Relaxed structures from a DFT study of the aqueous equilibrium [Pb(NH3)2(H2O)2]²⁺ + NH3 ⇌ [Pb(NH3)3(H2O)2]²⁺

They can include metastable forms and fragments. Learned potentials proposed many of the starting structures.

A dissolved species (9 H, 3 N and 1 Pb atoms, charge +2, singlet), relaxed in B3LYP-D4 in a continuum of water:
13
pbc="F F F"
Pb 1.221 0.251 1.066
N 0.881 1.105 -1.224
H 0.009 0.773 -1.647
H 1.648 0.813 -1.837
H 0.855 2.129 -1.235
N -1.188 0.757 1.255
H -1.343 1.766 1.337
H -1.726 0.431 0.446
H -1.592 0.318 2.087
N 0.399 -1.843 0.05
H 1.138 -2.303 -0.489
H -0.394 -1.694 -0.582
H 0.093 -2.502 0.772

A dissolved species (11 H, 3 N, 1 O and 1 Pb atoms, charge +2, singlet), relaxed in B3LYP-D4 in a continuum of water:
16
pbc="F F F"
Pb 0 -1.045 0.942
N 0.861 1.269 0.896
H 0.492 1.821 1.675
H 0.611 1.757 0.031
H 1.882 1.28 0.969
N -2.17 0.275 1.022
H -2.187 1.066 0.372
H -2.332 0.652 1.96
H -2.971 -0.32 0.796
N -0.444 -0.75 -1.475
H -1.409 -0.994 -1.716
H 0.172 -1.346 -2.034
H -0.29 0.216 -1.776
O 2.496 -1.185 -0.186
H 2.67 -2.081 -0.517
H 2.618 -0.613 -0.96

A dissolved species (13 H, 3 N, 2 O and 1 Pb atoms, charge +2, singlet), relaxed in B3LYP-D4 in a continuum of water:
19
pbc="F F F"
Pb -0.273 -0.684 -0.897
N -0.444 -1.769 1.386
H 0.061 -2.659 1.415
H -0.063 -1.183 2.134
H -1.419 -1.967 1.622
N 2.153 -0.769 -0.173
H 2.758 -0.322 -0.866
H 2.476 -1.735 -0.068
H 2.319 -0.299 0.722
N -0.257 1.384 0.462
H -0.836 2.1 0.015
H 0.684 1.775 0.561
H -0.629 1.237 1.403
O 1.035 1.226 -2.498
O -2.948 -0.325 -0.109
H 0.399 1.681 -3.073
H 1.466 1.942 -2.004
H -3.058 0.152 0.729
H -3.424 0.215 -0.759

A dissolved species (15 H, 3 N, 3 O and 1 Pb atoms, charge +2, singlet), relaxed in B3LYP-D4 in a continuum of water:
22
pbc="F F F"
Pb 0.788 -0.23 0.23
N -1.429 -0.994 1.154
H -2.203 -0.371 0.911
H -1.669 -1.927 0.809
H -1.394 -1.048 2.175
N -0.575 -0.398 -1.891
H -0.985 0.498 -2.168
H 0.02 -0.707 -2.664
H -1.342 -1.071 -1.813
N -0.39 2 0.389
H 0.268 2.716 0.707
H -1.168 1.991 1.053
H -0.763 2.314 -0.511
O 0.62 -3.05 -0.287
O 2.034 1.574 -1.612
O 0.796 0.425 3.023
H 1.423 1.895 -2.294
H -0.047 -3.266 -0.957
H 1.664 0.78 3.272
H 1.453 -3.375 -0.663
H 2.726 1.111 -2.109
H 0.174 1.135 3.246

A dissolved species (13 H, 3 N, 2 O and 1 Pb atoms, charge +2, singlet), relaxed in B3LYP-D4 in a continuum of water:
19
pbc="F F F"
Pb -0.176 -0.663 0.931
N -0.266 1.827 1.385
H 0.544 2.121 1.936
H -0.27 2.387 0.528
H -1.102 2.083 1.916
N 0.879 0.09 -1.172
H 1.204 1.059 -1.123
H 1.694 -0.492 -1.382
H 0.242 0.02 -1.971
N -2.261 0.017 -0.334
H -3.018 0.266 0.309
H -2.602 -0.75 -0.919
H -2.111 0.823 -0.947
O 2.447 0.043 1.638
O -0.614 -2.771 -0.881
H 3.026 -0.734 1.603
H -0.519 -2.534 -1.818
H 0.036 -3.479 -0.745
H 2.868 0.686 1.046

A dissolved species (15 H, 3 N, 3 O and 1 Pb atoms, charge +2, singlet), relaxed in B3LYP-D4 in a continuum of water:
22
pbc="F F F"
Pb -0.736 -0.271 0.339
N 0.121 2.1 0.138
H 0.296 2.378 -0.831
H -0.571 2.751 0.516
H 0.989 2.25 0.658
N 1.717 -0.645 0.827
H 2.003 -1.595 0.578
H 1.912 -0.52 1.823
H 2.328 -0.002 0.316
N 0.191 -0.42 -2.006
H -0.495 -0.861 -2.624
H 1.044 -0.982 -2.055
H 0.408 0.497 -2.404
O -0.398 -3.055 -0.274
O -2.589 1.183 -1.27
O -0.405 0.803 2.984
H -3.309 0.603 -1.563
H -0.636 0.145 3.658
H -0.733 -3.596 0.458
H 0.539 -3.298 -0.344
H 0.522 1.021 3.17
H -2.196 1.513 -2.093

A dissolved species with 12 outer waters (37 H, 3 N, 14 O and 1 Pb atoms, charge +2, singlet), relaxed in B3LYP-D4 in a continuum of water:
55
pbc="F F F"
Pb -0.347 -0.794 -1.338
N -1.433 -2.276 0.45
H -1.446 -3.26 0.172
H -0.953 -2.221 1.351
H -2.403 -1.992 0.608
N 1.649 -1.978 -0.334
H 2.53 -1.566 -0.645
H 1.656 -2.958 -0.627
H 1.661 -1.971 0.688
N -0.18 0.669 0.628
H -0.038 1.634 0.322
H 0.601 0.419 1.247
H -1.041 0.649 1.177
O 1.681 0.934 -1.902
O -2.976 0.254 -1.046
H 1.206 1.778 -2.107
H 2.251 1.113 -1.116
H -3.066 0.253 -0.066
H -2.762 1.193 -1.26
O 3.362 1.181 0.247
H 2.967 0.816 1.082
H 3.764 2.03 0.485
O 2.186 0.043 2.4
H 2.273 0.515 3.242
H 2.599 -0.849 2.546
O 4.862 -0.736 -1.102
H 4.392 -0.029 -0.605
H 4.338 -0.839 -1.93
O -5.685 -0.072 -1.404
H -5.866 -0.946 -1.782
H -4.699 0.005 -1.385
O -2.239 2.907 -1.319
H -2.885 3.497 -1.736
H -2.33 3.06 -0.341
O -6.068 0.196 1.307
H -6.028 0.037 0.33
H -6.477 -0.599 1.679
O 3.342 -2.389 2.698
H 2.697 -3.11 2.759
H 3.896 -2.604 1.903
O 4.924 -2.909 0.53
H 4.88 -2.144 -0.103
H 4.581 -3.667 0.033
O 0.24 3.171 -2.464
H 0.64 3.995 -2.147
H -0.64 3.121 -2.016
O -2.581 3.078 1.367
H -2.852 2.153 1.579
H -1.767 3.225 1.872
O 3.182 -0.826 -3.346
H 2.571 -0.171 -2.928
H 2.674 -1.65 -3.387
O -3.4 0.452 1.69
H -3.059 -0.145 2.372
H -4.385 0.324 1.672

A dissolved species with 12 outer waters (35 H, 3 N, 13 O and 1 Pb atoms, charge +2, singlet), relaxed in B3LYP-D4 in a continuum of water:
52
pbc="F F F"
Pb -0.012 -2.037 1.431
N 0.323 0.375 1.627
H -0.052 0.717 2.52
H -0.183 0.862 0.885
H 1.307 0.638 1.567
N -2.305 -1.235 2.254
H -2.829 -0.733 1.533
H -2.194 -0.59 3.043
H -2.891 -2.012 2.568
N -1.155 -1.543 -0.683
H -2.018 -2.082 -0.782
H -0.562 -1.752 -1.488
H -1.4 -0.543 -0.718
O 2.039 -1.574 -0.259
H 1.877 -1.943 -1.165
H 2.315 -0.636 -0.402
O 1.578 -2.414 -2.809
H 1.052 -1.658 -3.184
H 1.006 -3.191 -2.896
O 3.212 -0.403 3.455
H 2.299 -0.481 3.771
H 3.348 -1.185 2.861
O 2.837 1.03 -0.619
H 3.093 1.369 0.282
H 3.636 1.098 -1.163
O 0.193 -0.276 -3.751
H 0.308 0.477 -3.128
H -0.767 -0.479 -3.75
O 3.512 1.804 1.873
H 2.974 2.515 2.25
H 3.394 1.031 2.485
O -1.74 1.422 -0.583
H -0.924 1.672 -1.077
H -2.464 1.405 -1.255
O -2.618 2.571 1.719
H -2.256 2.211 0.87
H -2.487 3.529 1.666
O -1.475 1.308 3.873
H -1.333 1.936 4.596
H -1.892 1.835 3.147
O 3.687 -2.46 1.719
H 3.367 -3.322 2.027
H 3.118 -2.237 0.94
O 0.609 1.827 -1.954
H 0.777 2.685 -2.371
H 1.429 1.611 -1.441
O -2.551 -0.945 -3.794
H -2.7 -1.771 -3.306
H -2.874 -1.123 -4.692
O -3.681 1.244 -2.517
H -4.56 1.012 -2.179
H -3.368 0.441 -2.994

A dissolved species with 12 outer waters (39 H, 3 N, 15 O and 1 Pb atoms, charge +2, singlet), relaxed in B3LYP-D4 in a continuum of water:
58
pbc="F F F"
Pb -0.257 -2.183 0.702
N -1.686 -2.188 2.85
H -1.518 -1.352 3.416
H -2.693 -2.224 2.649
H -1.461 -2.995 3.436
N 1.328 -0.977 2.26
H 2.303 -1.207 2.034
H 1.167 -1.24 3.235
H 1.239 0.039 2.201
N -1.396 0.018 0.64
H -2.394 -0.089 0.831
H -1.311 0.456 -0.28
H -1.016 0.671 1.328
O 1.186 -0.674 -1.001
O -2.178 -2.387 -1.385
H 0.54 -0.583 -1.75
H 1.277 0.233 -0.61
H -3.006 -1.943 -1.079
H -1.736 -1.734 -1.976
O -0.784 -0.49 -2.842
H -1.252 0.372 -2.684
H -0.635 -0.556 -3.812
O 4.534 0.995 2.629
H 4.934 0.831 3.496
H 4.459 0.105 2.204
O -2.043 1.851 -2.323
H -1.396 2.464 -1.895
H -2.787 1.77 -1.688
O 1.639 1.826 -0.026
H 2.553 1.91 -0.394
H 1.738 1.98 0.945
O 4.225 -1.439 1.391
H 4.907 -2.105 1.561
H 4.176 -1.349 0.408
O -4.18 1.577 -0.502
H -3.942 1.947 0.363
H -4.986 2.052 -0.761
O 2.161 2.336 2.615
H 3.006 1.827 2.711
H 1.594 2.037 3.341
O -4.681 -2.174 2.151
H -5.194 -1.624 2.764
H -5.126 -3.037 2.168
O 3.841 -0.965 -1.274
H 4.146 -1.537 -1.993
H 2.847 -0.965 -1.311
O -0.138 3.496 -1.219
H 0.521 2.923 -0.75
H -0.462 4.114 -0.547
O 4.195 1.763 -1.048
H 4.299 2.187 -1.913
H 4.182 0.795 -1.236
O -0.305 -0.77 -5.561
H 0.186 -0.021 -5.935
H -1.116 -0.813 -6.091
O -4.498 -1.216 -0.471
H -4.41 -0.239 -0.439
H -4.596 -1.502 0.463
